Relaxed crystal structures

CsZn4Sb3 (P-43m), relaxed in r2SCAN:
{"group": "P-43m", "cell": {"a": 6.378}, "sites": [["Cs", "1a", 0, 0, 0], ["Zn", "4e", 0.3115, 0.3115, 0.3115], ["Sb", "3c", 0, 0.5, 0.5]]}

CsZn4Sb3 (R-3c), relaxed in r2SCAN:
{"group": "R-3c", "cell": {"a": 10.433, "c": 14.314}, "sites": [["Cs", "6b", 0, 0, 0], ["Zn", "6a", 0, 0, 0.25], ["Zn", "18e", 0.7367, 0, 0.25], ["Sb", "18e", 0.2632, 0, 0.25]]}

BaZn3Sb3 (C2/m), relaxed in r2SCAN:
{"group": "C2/m", "cell": {"a": 22.79, "b": 4.518, "c": 7.889, "beta": 91.2}, "sites": [["Ba", "4i", 0.6423, 0, 0.3583], ["Zn", "4i", 0.9972, 0, 0.1781], ["Zn", "4i", 0.3717, 0, 0.1428], ["Zn", "4i", 0.2209, 0, 0.9253], ["Sb", "4i", 0.1033, 0, 0.0336], ["Sb", "4i", 0.4758, 0, 0.3333], ["Sb", "4i", 0.2625, 0, 0.2631]]}

CsZnSb (P21/c), relaxed in r2SCAN:
{"group": "P2_1/c", "cell": {"a": 7.791, "b": 7.412, "c": 8.813, "beta": 116.72}, "sites": [["Cs", "4e", 0.3314, 0.6204, 0.1426], ["Zn", "4e", 0.0627, 0.1312, 0.1739], ["Sb", "4e", 0.1758, 0.1463, 0.9303]]}

K2Zn5Sb4 (I-42m), relaxed in r2SCAN:
{"group": "I-42m", "cell": {"a": 8.779, "c": 7.363}, "sites": [["K", "4c", 0, 0.5, 0], ["Zn", "2a", 0, 0, 0], ["Zn", "8i", 0.1427, 0.1427, 0.6368], ["Sb", "8i", 0.1569, 0.1569, 0.2573]]}

Zn2SbI (Pna21), relaxed in r2SCAN:
{"group": "Pna2_1", "cell": {"a": 7.745, "b": 8.795, "c": 7.301}, "sites": [["Sb", "4a", 0.0987, 0.1237, 0], ["I", "4a", 0.413, 0.1264, 0.502], ["Zn", "4a", 0.4142, 0.1496, 0.9011], ["Zn", "4a", 0.0602, 0.0979, 0.3471]]}

CsZnSb2 (P21/c), relaxed in r2SCAN:
{"group": "P2_1/c", "cell": {"a": 7.298, "b": 9.428, "c": 10.218, "beta": 117.62}, "sites": [["Cs", "4e", 0.5387, 0.25, 0.4812], ["Zn", "4e", 0.0783, 0.1881, 0.0592], ["Sb", "4e", 0.1661, 0.4536, 0.1354], ["Sb", "4e", 0.9526, 0.0436, 0.8123]]}

CsZnSb2 (P21/c), relaxed in r2SCAN:
{"group": "P2_1/c", "cell": {"a": 8.01, "b": 7.004, "c": 12.497, "beta": 120.92}, "sites": [["Cs", "4e", 0.5046, 0.773, 0.1114], ["Zn", "4e", 0.9885, 0.8586, 0.8425], ["Sb", "4e", 0.0964, 0.3263, 0.0048], ["Sb", "4e", 0.8311, 0.1979, 0.7587]]}

CsZnSb2 (P21/c), relaxed in r2SCAN:
{"group": "P2_1/c", "cell": {"a": 6.695, "b": 9.327, "c": 10.206, "beta": 105.41}, "sites": [["Cs", "4e", 0.5353, 0.2105, 0.7931], ["Zn", "4e", 0.0833, 0.1874, 0.9794], ["Sb", "4e", 0.1655, 0.4569, 0.9452], ["Sb", "4e", 0.9435, 0.0496, 0.1627]]}

RbZnSb2 (P21/c), relaxed in r2SCAN:
{"group": "P2_1/c", "cell": {"a": 7.854, "b": 6.762, "c": 12.29, "beta": 120.78}, "sites": [["Rb", "4e", 0.5064, 0.7669, 0.1133], ["Zn", "4e", 0.9916, 0.8686, 0.8436], ["Sb", "4e", 0.0952, 0.3214, 1.0001], ["Sb", "4e", 0.8049, 0.2088, 0.7484]]}

CsZnSb2 (P21/c), relaxed in r2SCAN:
{"group": "P2_1/c", "cell": {"a": 7.329, "b": 12.032, "c": 7.423, "beta": 111.45}, "sites": [["Cs", "4e", 0.3745, 0.1372, 0.2578], ["Zn", "4e", 0.862, 0.1434, 0.1297], ["Sb", "4e", 0.118, 0.0449, 0.6829], ["Sb", "4e", 0.822, 0.162, 0.7662]]}

CsZnSb2 (P21/c), relaxed in r2SCAN:
{"group": "P2_1/c", "cell": {"a": 7.168, "b": 7.077, "c": 12.461, "beta": 107.79}, "sites": [["Cs", "4e", 0.5232, 0.6937, 0.1483], ["Zn", "4e", 1, 0.8569, 0.1585], ["Sb", "4e", 0.089, 0.3215, 0.0385], ["Sb", "4e", 0.8244, 0.1883, 0.1508]]}
